Relaxed structures from a DFT study of Ti on In's site in InAl7N8 (Cm)

They can include metastable forms and reference structures, such as a clean host or a free molecule. Learned potentials proposed many of the starting structures, and made any amorphous part.

A periodic cell (Al28In3N32Ti, charge +1), relaxed in r2SCAN:
64
Lattice="-5.0701 6.3149 5.4776 5.0701 6.3149 -5.4776 -5.1002 6.3149 -5.4806" pbc="T T T"
Al -0.018 11.052 -8.192
N -0.725 9.489 -7.454
Al -2.615 9.481 -7.315
Al -2.52 12.63 -7.304
N -0.596 12.63 -7.29
Al -2.615 15.779 -7.314
N -3.161 6.315 -5.471
N 1.911 6.315 -5.453
Ti 5.06 6.316 -5.473
Al -5.101 9.478 -5.469
N -3.163 9.481 -5.458
In -0.008 9.478 -5.482
N 2.117 9.461 -5.465
In -5.093 12.629 -5.482
N -2.98 12.629 -5.475
Al -5.101 15.781 -5.469
N -3.163 15.778 -5.457
Al -0.038 6.315 -5.449
Al -0.025 12.629 -5.431
N -0.702 7.777 -4.485
N -5.699 7.892 -4.537
Al -2.579 7.909 -4.521
Al 2.529 7.881 -4.535
N -5.745 10.92 -4.466
Al -2.546 11.061 -4.521
Al -2.546 14.198 -4.521
N -5.746 14.339 -4.466
N -5.698 17.368 -4.537
N -0.663 11.171 -4.441
N -3.186 4.718 -2.712
Al -0.023 4.761 -2.738
N 1.908 4.757 -2.733
Al -5.088 7.892 -2.714
N -3.186 7.913 -2.711
Al -0.023 7.869 -2.739
N 1.909 7.873 -2.733
Al -5.102 11.034 -2.72
N -3.174 11.044 -2.705
Al -0.001 11.049 -2.707
Al -5.103 14.226 -2.719
N -3.174 14.215 -2.705
N -0.712 6.315 -1.962
N -5.795 9.456 -1.976
Al -2.499 3.157 -1.825
N -0.578 3.166 -1.821
Al -2.598 6.315 -1.823
Al -2.499 9.473 -1.824
N -0.577 9.464 -1.82
Al -7.62 12.629 -1.842
N -5.698 12.63 -1.809
Al -2.61 12.63 -1.811
N -0.659 12.63 -1.819
N -3.142 6.315 0.03
In -5.079 9.467 -0.003
N -2.953 9.483 0.013
Al -2.542 11.064 0.942
Al -2.527 4.731 0.956
N -5.733 7.773 1.036
Al -2.527 7.899 0.956
Al -7.649 11.036 0.956
N -5.772 11.168 0.993
N -3.168 4.747 2.765
Al -5.071 7.896 2.77
N -3.168 7.882 2.766

A periodic cell (Al28In3N32Ti, charge -1, atomic moments summing to 1.6 μB), relaxed in r2SCAN:
64
Lattice="-5.0701 6.3149 5.4776 5.0701 6.3149 -5.4776 -5.1002 6.3149 -5.4806" pbc="T T T"
Al -0.023 11.032 -8.223
N -0.729 9.474 -7.435
Al -2.615 9.473 -7.308
Al -2.5 12.63 -7.31
N -0.58 12.63 -7.294
Al -2.615 15.786 -7.308
N -3.019 6.315 -5.461
N 1.921 6.315 -5.453
N -3.155 9.487 -5.455
In -0.002 9.458 -5.484
N 2.108 9.468 -5.47
In -5.076 12.629 -5.485
N -2.962 12.63 -5.473
N -3.153 15.772 -5.455
Al -0.057 6.315 -5.441
Al -5.102 9.454 -5.434
Al -0.028 12.629 -5.439
Al -5.101 15.806 -5.434
N -0.685 7.786 -4.462
Al -2.591 7.861 -4.545
Al 2.571 7.891 -4.521
N -5.737 8.014 -4.466
N -5.747 10.944 -4.477
Al -2.535 11.051 -4.519
N -0.655 11.154 -4.471
Al -2.535 14.208 -4.518
N -5.747 14.315 -4.476
N -5.737 17.245 -4.465
N -3.178 4.715 -2.705
Al -0.019 4.75 -2.728
N 1.899 4.759 -2.713
Al -5.092 7.913 -2.746
N -3.178 7.915 -2.704
Al -0.02 7.88 -2.729
N 1.899 7.871 -2.712
Al -5.112 11.033 -2.727
N -3.195 11.03 -2.715
Al -0.013 11.085 -2.711
Al -5.112 14.226 -2.726
N -3.195 14.229 -2.714
N -0.713 6.315 -1.962
N -5.799 9.471 -1.957
N -0.737 12.63 -1.984
Al -2.497 3.156 -1.824
N -0.574 3.158 -1.814
Al -2.604 6.315 -1.828
Al -2.496 9.474 -1.824
N -0.573 9.472 -1.814
Al -7.636 12.63 -1.779
N -5.677 12.629 -1.822
Al -2.597 12.629 -1.834
N -3.146 6.315 0.031
In -5.071 9.487 -0.006
N -2.961 9.477 0.008
Ti -0.138 12.629 -0.02
Al -7.661 11.085 0.933
Al -2.524 4.73 0.956
N -5.725 7.79 1.007
Al -2.524 7.899 0.956
Al -2.499 11.054 0.956
N -5.754 11.158 1.016
N -3.167 4.748 2.758
Al -5.082 7.859 2.767
N -3.167 7.882 2.758

A periodic cell (Al28In3N32Ti, atomic moments summing to 0.9 μB), relaxed in r2SCAN:
64
Lattice="-5.0701 6.3149 5.4776 5.0701 6.3149 -5.4776 -5.1002 6.3149 -5.4806" pbc="T T T"
Al -0.019 11.042 -8.224
N -0.72 9.482 -7.454
Al -2.609 9.477 -7.313
Al -2.503 12.629 -7.31
N -0.581 12.629 -7.3
Al -2.608 15.783 -7.312
N -3.094 6.321 -5.452
N 1.931 6.315 -5.453
Ti 5.017 6.324 -5.456
Al -5.093 9.473 -5.461
N -3.149 9.481 -5.458
In 0.005 9.474 -5.49
N 2.125 9.466 -5.469
In -5.076 12.63 -5.49
N -2.962 12.63 -5.477
Al -5.094 15.788 -5.459
N -3.148 15.781 -5.458
Al -0.034 6.315 -5.448
Al -0.019 12.628 -5.437
N -0.679 7.783 -4.479
Al -2.567 7.881 -4.529
Al 2.562 7.889 -4.531
N -5.699 7.958 -4.52
N -5.739 10.933 -4.474
Al -2.532 11.054 -4.524
N -0.651 11.163 -4.456
Al -2.533 14.206 -4.524
N -5.739 14.326 -4.475
N -5.707 17.302 -4.528
N -3.179 4.715 -2.709
Al -0.012 4.753 -2.74
N 1.913 4.757 -2.728
Al -5.086 7.903 -2.738
N -3.177 7.915 -2.708
Al -0.011 7.875 -2.738
N 1.915 7.872 -2.728
Al -5.1 11.037 -2.725
N -3.178 11.036 -2.714
Al -0.003 11.078 -2.704
Al -5.1 14.222 -2.726
N -3.177 14.222 -2.713
N -0.705 6.313 -1.968
N -5.789 9.463 -1.973
N -0.698 12.623 -1.887
Al -2.49 3.157 -1.829
N -0.568 3.16 -1.824
Al -2.595 6.315 -1.829
Al -2.489 9.473 -1.828
N -0.566 9.466 -1.824
Al -7.626 12.633 -1.796
N -5.681 12.63 -1.815
Al -2.59 12.628 -1.827
N -3.137 6.314 0.027
In -5.068 9.47 -0.007
N -2.948 9.477 0.008
Al -7.644 11.071 0.948
Al -2.509 11.054 0.946
Al -2.52 4.734 0.959
N -5.723 7.777 1.024
Al -2.52 7.895 0.957
N -5.752 11.163 0.998
N -3.16 4.751 2.767
Al -5.074 7.859 2.775
N -3.162 7.88 2.765

A periodic cell (Al56In7N64Ti, charge +1), relaxed in r2SCAN:
128
Lattice="-10.1702 -6.3149 -0.003 10.1702 -6.3149 0.003 0.0301 -6.3149 10.9582" pbc="T T T"
In -5.08 -9.463 0.003
N -2.953 -9.482 0.012
Al -0.015 -9.475 0.012
N 1.922 -9.471 0.022
N -8.27 -6.315 0.004
Al -5.107 -6.315 0.031
N -3.158 -6.315 0.029
In 0.006 -6.316 0
N 2.119 -6.315 0.006
Al 5.049 -6.315 0.033
N 7.011 -6.315 0.026
Ti 10.136 -6.315 0.01
In -5.079 -3.168 0.003
Al -0.015 -3.155 0.012
N 1.922 -3.159 0.022
N -2.953 -3.148 0.012
Al -2.549 -11.066 0.945
N -0.61 -11.064 0.939
Al 7.621 -7.879 0.949
N -0.61 -1.565 0.939
Al 2.506 -11.044 0.957
N -0.654 -8.028 1.008
Al -7.664 -7.901 0.953
Al -2.533 -7.897 0.956
Al 2.55 -7.89 0.957
N -5.787 -7.765 0.999
N 4.43 -7.785 1.012
N -5.787 -4.865 0.999
N 4.43 -4.845 1.012
Al -2.533 -4.733 0.956
Al 2.55 -4.74 0.957
N -0.654 -4.602 1.008
N -3.163 -11.072 2.75
Al 5.061 -11.073 2.749
Al -5.109 -7.872 2.746
Al -0.004 -14.208 2.76
Al -0.004 -11.051 2.76
N 1.899 -11.033 2.763
N -8.272 -7.912 2.759
N -3.189 -7.875 2.753
Al -0.003 -7.913 2.751
N 1.909 -7.911 2.763
Al 5.081 -7.877 2.753
N 7.007 -7.873 2.753
N -3.189 -4.754 2.753
Al 5.08 -4.753 2.753
Al -0.003 -4.717 2.751
N 1.909 -4.719 2.763
N -0.71 -9.484 3.498
N -5.802 -6.315 3.52
N 4.387 -6.315 3.521
N -0.71 -3.146 3.498
Al -2.603 -9.47 3.644
Al 7.567 -9.475 3.647
Al -2.499 -6.315 3.646
Al -2.495 -12.63 3.657
N -0.575 -12.629 3.663
Al 2.485 -12.63 3.657
Al -7.576 -9.476 3.651
N -5.655 -9.472 3.658
Al 2.594 -9.468 3.654
N 4.516 -9.472 3.661
N -0.573 -6.315 3.66
Al 2.496 -6.315 3.65
In -5.066 -12.63 5.476
N -2.953 -12.63 5.483
Al -0.007 -12.63 5.52
N 1.944 -12.63 5.504
N -8.043 -9.473 5.479
Al -5.091 -9.472 5.512
N -3.135 -9.468 5.5
In 0.013 -9.468 5.472
N 2.127 -9.472 5.482
Al 5.08 -9.473 5.516
N 7.035 -9.477 5.503
In -5.064 -6.315 5.471
N -2.951 -6.315 5.479
Al -0.005 -6.314 5.516
N 1.944 -6.315 5.503
In 0.013 -3.162 5.472
Al -2.527 -14.208 6.434
Al 2.564 -14.211 6.433
Al -2.527 -11.051 6.434
Al 7.648 -11.057 6.436
Al -7.607 -11.048 6.426
Al 2.564 -11.049 6.433
Al -2.521 -7.888 6.433
Al 2.563 -7.896 6.429
N -0.647 -14.098 6.492
N -0.648 -11.161 6.492
N -5.73 -10.937 6.493
N 4.446 -10.938 6.495
N -5.725 -8.007 6.492
N 4.44 -8.008 6.496
N -0.641 -7.769 6.516
N -0.641 -4.86 6.516
N -3.17 -14.224 8.246
Al 0.011 -14.185 8.231
N 1.925 -14.192 8.242
N -8.248 -11.065 8.241
Al 0.011 -11.074 8.231
N 1.925 -11.068 8.242
Al -5.089 -11.034 8.237
N -3.17 -11.036 8.246
Al 5.099 -11.036 8.237
Al -5.072 -7.908 8.233
N -3.144 -7.902 8.248
N 1.922 -7.88 8.243
Al 5.081 -7.91 8.24
Al 0.019 -17.367 8.251
N 7.026 -11.043 8.251
Al 0.019 -7.891 8.25
N -0.693 -12.63 9.004
N -5.771 -9.468 9.005
N 4.399 -9.477 9.008
Al -2.48 -15.783 9.13
N -0.559 -15.784 9.14
Al 2.512 -15.78 9.128
Al -7.6 -12.63 9.124
Al -2.58 -12.63 9.132
Al 2.609 -12.63 9.13
N 4.533 -12.63 9.143
Al 7.584 -12.63 9.149
Al -2.48 -9.476 9.13
N -0.559 -9.475 9.14
Al 2.512 -9.48 9.128
N -5.68 -12.63 9.157
N -0.632 -6.314 9.154

A periodic cell (Al28In3N32Ti, charge +1), relaxed in HSE06:
64
Lattice="-5.0701 6.3149 5.4776 5.0701 6.3149 -5.4776 -5.1002 6.3149 -5.4806" pbc="T T T"
Al -0.021 11.054 -8.199
N -0.723 9.491 -7.451
Al -2.616 9.482 -7.315
Al -2.521 12.63 -7.305
N -0.596 12.63 -7.29
Al -2.615 15.777 -7.314
N -3.188 6.315 -5.47
N 1.912 6.315 -5.452
Ti 5.057 6.315 -5.469
Al -5.102 9.472 -5.468
N -3.162 9.481 -5.457
In -0.008 9.478 -5.482
N 2.113 9.46 -5.464
In -5.092 12.63 -5.481
N -2.983 12.63 -5.474
Al -5.102 15.787 -5.468
N -3.162 15.778 -5.457
Al -0.041 6.315 -5.448
Al -0.025 12.63 -5.43
N -5.69 7.872 -4.551
N -5.69 17.388 -4.551
N -0.704 7.781 -4.489
Al -2.583 7.905 -4.523
Al 2.533 7.88 -4.536
N -5.742 10.92 -4.469
Al -2.545 11.061 -4.52
Al -2.544 14.198 -4.52
N -5.742 14.339 -4.469
N -0.66 11.168 -4.44
N -3.187 4.717 -2.712
Al -0.024 4.761 -2.741
N 1.909 4.757 -2.736
Al -5.091 7.89 -2.721
N -3.187 7.913 -2.712
Al -0.024 7.869 -2.741
N 1.909 7.873 -2.736
Al -5.103 11.033 -2.72
N -3.173 11.046 -2.704
Al -0.002 11.054 -2.702
Al -5.103 14.227 -2.72
N -3.173 14.213 -2.704
N -0.71 6.315 -1.958
N -5.793 9.453 -1.973
Al -2.5 3.156 -1.824
N -0.578 3.165 -1.821
Al -2.599 6.315 -1.823
Al -2.5 9.474 -1.824
N -0.577 9.464 -1.821
Al -7.623 12.629 -1.837
N -5.701 12.63 -1.808
Al -2.605 12.63 -1.808
N -0.648 12.63 -1.79
N -3.141 6.315 0.031
In -5.078 9.466 -0.004
N -2.957 9.484 0.013
Al -2.536 11.065 0.941
Al -2.526 4.73 0.955
N -5.73 7.777 1.038
Al -2.526 7.9 0.955
Al -7.653 11.04 0.955
N -5.773 11.164 0.989
N -3.167 4.748 2.766
Al -5.072 7.891 2.775
N -3.167 7.882 2.766

A periodic cell (Al28In3N32Ti, charge -1, net moment 2 μB), relaxed in HSE06:
64
Lattice="-5.0701 6.3149 5.4776 5.0701 6.3149 -5.4776 -5.1002 6.3149 -5.4806" pbc="T T T"
Al -0.026 11.03 -8.216
N -0.729 9.47 -7.429
Al -2.62 9.471 -7.306
Al -2.508 12.63 -7.31
N -0.588 12.63 -7.292
Al -2.62 15.789 -7.306
N -3.023 6.315 -5.469
N 1.935 6.315 -5.451
N -3.159 9.483 -5.454
In -0.001 9.463 -5.481
N 2.107 9.471 -5.472
In -5.077 12.63 -5.49
N -2.971 12.63 -5.474
N -3.159 15.777 -5.454
Al -0.049 6.315 -5.441
Al -5.108 9.457 -5.435
Al -0.031 12.63 -5.439
Al -5.108 15.803 -5.435
N -0.68 7.787 -4.466
Al -2.589 7.861 -4.544
Al 2.572 7.896 -4.522
N -5.736 8.012 -4.463
N -5.746 10.949 -4.476
Al -2.538 11.05 -4.523
N -0.658 11.152 -4.472
Al -2.538 14.21 -4.523
N -5.746 14.31 -4.476
N -5.736 17.247 -4.463
N -3.18 4.715 -2.706
Al -0.021 4.751 -2.729
N 1.9 4.755 -2.713
Al -5.096 7.914 -2.739
N -3.18 7.914 -2.705
Al -0.02 7.879 -2.729
N 1.9 7.874 -2.713
Al -5.11 11.036 -2.725
N -3.19 11.031 -2.716
Al -0.013 11.085 -2.714
Al -5.11 14.224 -2.725
N -3.19 14.228 -2.716
N -0.712 6.315 -1.956
N -5.799 9.475 -1.951
N -0.722 12.63 -1.976
Al -2.496 3.156 -1.826
N -0.575 3.158 -1.817
Al -2.606 6.315 -1.83
Al -2.496 9.474 -1.826
N -0.575 9.472 -1.816
Al -7.631 12.63 -1.787
N -5.676 12.63 -1.819
Al -2.587 12.63 -1.833
N -3.147 6.315 0.027
In -5.071 9.482 -0.003
N -2.964 9.473 0.006
Ti -0.124 12.63 -0.012
Al -7.659 11.084 0.934
Al -2.526 4.733 0.954
N -5.728 7.792 1.005
Al -2.526 7.897 0.954
Al -2.498 11.049 0.955
N -5.75 11.157 1.012
N -3.166 4.749 2.757
Al -5.083 7.86 2.764
N -3.166 7.881 2.757

A periodic cell (Al28In3N32Ti, net moment 1 μB), relaxed in HSE06:
64
Lattice="-5.0701 6.3149 5.4776 5.0701 6.3149 -5.4776 -5.1002 6.3149 -5.4806" pbc="T T T"
Al -0.02 11.039 -8.222
N -0.721 9.481 -7.448
Al -2.613 9.474 -7.313
Al -2.508 12.63 -7.312
N -0.586 12.628 -7.304
Al -2.612 15.786 -7.311
N -3.09 6.32 -5.456
N 1.944 6.315 -5.451
Ti 5.029 6.324 -5.456
Al -5.098 9.476 -5.458
N -3.151 9.483 -5.459
In 0.005 9.474 -5.489
N 2.119 9.468 -5.469
In -5.079 12.629 -5.491
N -2.971 12.631 -5.479
Al -5.1 15.785 -5.457
N -3.153 15.779 -5.458
Al -0.022 6.315 -5.444
Al -0.023 12.629 -5.442
N -0.676 7.784 -4.483
Al -2.566 7.885 -4.531
Al 2.566 7.893 -4.533
N -5.692 7.951 -4.519
N -5.739 10.939 -4.472
Al -2.536 11.056 -4.523
N -0.654 11.161 -4.463
Al -2.537 14.205 -4.523
N -5.741 14.32 -4.473
N -5.703 17.309 -4.53
N -3.178 4.715 -2.711
Al -0.013 4.755 -2.739
N 1.914 4.755 -2.729
Al -5.086 7.906 -2.733
N -3.174 7.914 -2.71
Al -0.011 7.874 -2.74
N 1.918 7.876 -2.73
Al -5.099 11.036 -2.722
N -3.176 11.04 -2.711
Al -0.006 11.072 -2.711
Al -5.1 14.223 -2.724
N -3.177 14.22 -2.711
N -0.704 6.315 -1.964
N -5.79 9.465 -1.966
N -0.683 12.62 -1.879
Al -2.491 3.156 -1.828
N -0.569 3.162 -1.823
Al -2.597 6.314 -1.827
Al -2.492 9.473 -1.827
N -0.569 9.463 -1.824
Al -7.617 12.632 -1.802
N -5.676 12.63 -1.809
Al -2.58 12.63 -1.825
N -3.14 6.314 0.027
In -5.069 9.469 -0.006
N -2.956 9.475 0.008
Al -7.642 11.066 0.946
Al -2.508 11.05 0.945
Al -2.522 4.735 0.957
N -5.725 7.78 1.019
Al -2.524 7.895 0.957
N -5.75 11.162 0.995
N -3.161 4.753 2.766
Al -5.079 7.864 2.771
N -3.164 7.877 2.765

A periodic cell (Al28In3N32Ti, charge +1), relaxed in DD-RSH-CAM:
64
Lattice="-5.0701 6.3149 5.4776 5.0701 6.3149 -5.4776 -5.1002 6.3149 -5.4806" pbc="T T T"
Al -0.021 11.054 -8.199
N -0.723 9.492 -7.454
Al -2.615 9.483 -7.316
Al -2.521 12.63 -7.304
N -0.596 12.63 -7.29
Al -2.614 15.777 -7.316
N -3.191 6.315 -5.47
N 1.912 6.315 -5.451
Ti 5.058 6.315 -5.469
Al -5.102 9.472 -5.467
N -3.16 9.481 -5.457
In -0.011 9.479 -5.481
N 2.113 9.46 -5.464
In -5.094 12.63 -5.481
N -2.983 12.63 -5.474
Al -5.102 15.787 -5.467
N -3.16 15.778 -5.457
Al -0.043 6.315 -5.447
Al -0.026 12.63 -5.427
N -5.688 7.869 -4.552
N -5.688 17.391 -4.552
N -0.704 7.779 -4.488
Al -2.582 7.905 -4.522
Al 2.534 7.88 -4.537
N -5.742 10.917 -4.468
Al -2.543 11.063 -4.519
Al -2.543 14.196 -4.519
N -5.742 14.342 -4.468
N -0.66 11.17 -4.438
N -3.187 4.717 -2.712
Al -0.025 4.762 -2.742
N 1.909 4.757 -2.736
Al -5.091 7.891 -2.722
N -3.187 7.913 -2.712
Al -0.025 7.867 -2.742
N 1.909 7.873 -2.736
Al -5.104 11.031 -2.721
N -3.174 11.047 -2.704
Al -0.002 11.054 -2.703
Al -5.104 14.228 -2.721
N -3.174 14.212 -2.704
N -0.71 6.315 -1.96
N -5.793 9.453 -1.976
Al -2.5 3.155 -1.823
N -0.578 3.166 -1.821
Al -2.598 6.315 -1.824
Al -2.5 9.475 -1.822
N -0.578 9.464 -1.821
Al -7.624 12.629 -1.838
N -5.703 12.63 -1.808
Al -2.606 12.63 -1.807
N -0.646 12.63 -1.787
N -3.139 6.315 0.031
In -5.081 9.466 -0.004
N -2.957 9.485 0.014
Al -2.536 11.064 0.941
Al -2.524 4.728 0.955
N -5.73 7.774 1.04
Al -2.524 7.902 0.955
Al -7.652 11.04 0.955
N -5.774 11.166 0.99
N -3.167 4.747 2.765
Al -5.072 7.891 2.775
N -3.167 7.883 2.765

A periodic cell (Al28In3N32Ti, charge -1, net moment 2 μB), relaxed in DD-RSH-CAM:
64
Lattice="-5.0701 6.3149 5.4776 5.0701 6.3149 -5.4776 -5.1002 6.3149 -5.4806" pbc="T T T"
Al -0.034 11.027 -8.216
N -0.731 9.466 -7.429
Al -2.621 9.47 -7.307
Al -2.509 12.63 -7.31
N -0.591 12.63 -7.29
Al -2.621 15.789 -7.307
N -3 6.315 -5.474
N 1.939 6.315 -5.451
N -3.163 9.481 -5.454
In -0.002 9.462 -5.481
N 2.107 9.471 -5.472
In -5.082 12.63 -5.49
N -2.974 12.63 -5.474
N -3.163 15.778 -5.454
Al -0.046 6.315 -5.441
Al -5.118 9.458 -5.43
Al -0.035 12.63 -5.438
Al -5.118 15.802 -5.43
N -0.676 7.784 -4.464
Al -2.58 7.863 -4.542
Al 2.575 7.898 -4.522
N -5.743 8.02 -4.455
N -5.749 10.951 -4.473
Al -2.54 11.051 -4.524
N -0.662 11.153 -4.476
Al -2.54 14.208 -4.524
N -5.749 14.309 -4.473
N -5.743 17.239 -4.455
N -3.183 4.718 -2.707
Al -0.021 4.753 -2.728
N 1.899 4.755 -2.712
Al -5.104 7.917 -2.738
N -3.183 7.912 -2.707
Al -0.021 7.877 -2.728
N 1.899 7.875 -2.712
Al -5.108 11.035 -2.726
N -3.189 11.031 -2.717
Al -0.021 11.086 -2.719
Al -5.108 14.224 -2.726
N -3.189 14.228 -2.717
N -0.714 6.315 -1.958
N -5.801 9.479 -1.951
N -0.718 12.63 -1.987
Al -2.498 3.158 -1.826
N -0.578 3.159 -1.817
Al -2.607 6.315 -1.829
Al -2.497 9.472 -1.826
N -0.578 9.47 -1.817
Al -7.621 12.63 -1.795
N -5.672 12.63 -1.821
Al -2.576 12.63 -1.834
N -3.148 6.315 0.028
In -5.072 9.482 -0.003
N -2.963 9.473 0.005
Ti -0.065 12.63 -0.007
Al -7.65 11.082 0.936
Al -2.527 4.731 0.954
N -5.732 7.792 1.002
Al -2.527 7.898 0.954
Al -2.495 11.047 0.956
N -5.746 11.16 1.014
N -3.17 4.749 2.757
Al -5.091 7.859 2.759
N -3.17 7.881 2.757

A periodic cell (Al28In3N32Ti, net moment 1 μB), relaxed in DD-RSH-CAM:
64
Lattice="-5.0701 6.3149 5.4776 5.0701 6.3149 -5.4776 -5.1002 6.3149 -5.4806" pbc="T T T"
Al -0.02 11.036 -8.219
N -0.721 9.479 -7.448
Al -2.612 9.474 -7.313
Al -2.509 12.63 -7.312
N -0.588 12.63 -7.306
Al -2.612 15.786 -7.312
N -3.083 6.317 -5.46
N 1.951 6.315 -5.451
Ti 5.036 6.319 -5.455
Al -5.101 9.477 -5.454
N -3.151 9.482 -5.459
In 0.001 9.475 -5.486
N 2.116 9.47 -5.47
In -5.082 12.63 -5.49
N -2.972 12.63 -5.479
Al -5.103 15.785 -5.455
N -3.153 15.778 -5.458
Al -0.018 6.315 -5.441
Al -0.025 12.63 -5.442
N -0.676 7.781 -4.481
Al -2.564 7.882 -4.532
Al 2.565 7.898 -4.532
N -5.695 7.951 -4.521
N -5.742 10.938 -4.47
Al -2.537 11.058 -4.524
N -0.657 11.165 -4.462
Al -2.537 14.203 -4.524
N -5.742 14.321 -4.471
N -5.701 17.307 -4.525
N -3.177 4.716 -2.713
Al -0.013 4.757 -2.739
N 1.915 4.754 -2.729
Al -5.088 7.908 -2.737
N -3.176 7.913 -2.712
Al -0.013 7.873 -2.739
N 1.916 7.877 -2.729
Al -5.099 11.034 -2.724
N -3.176 11.041 -2.712
Al -0.009 11.074 -2.712
Al -5.099 14.224 -2.725
N -3.176 14.219 -2.712
N -0.705 6.315 -1.965
N -5.792 9.465 -1.969
N -0.68 12.625 -1.88
Al -2.492 3.157 -1.827
N -0.57 3.163 -1.822
Al -2.597 6.314 -1.828
Al -2.493 9.473 -1.826
N -0.572 9.464 -1.824
Al -7.611 12.63 -1.805
N -5.671 12.63 -1.807
Al -2.577 12.63 -1.826
N -3.14 6.315 0.028
In -5.072 9.47 -0.007
N -2.957 9.474 0.008
Al -2.505 11.046 0.946
Al -7.635 11.064 0.946
Al -2.522 4.734 0.957
N -5.727 7.778 1.017
Al -2.523 7.897 0.957
N -5.746 11.165 0.997
N -3.164 4.753 2.766
Al -5.08 7.866 2.767
N -3.165 7.876 2.767
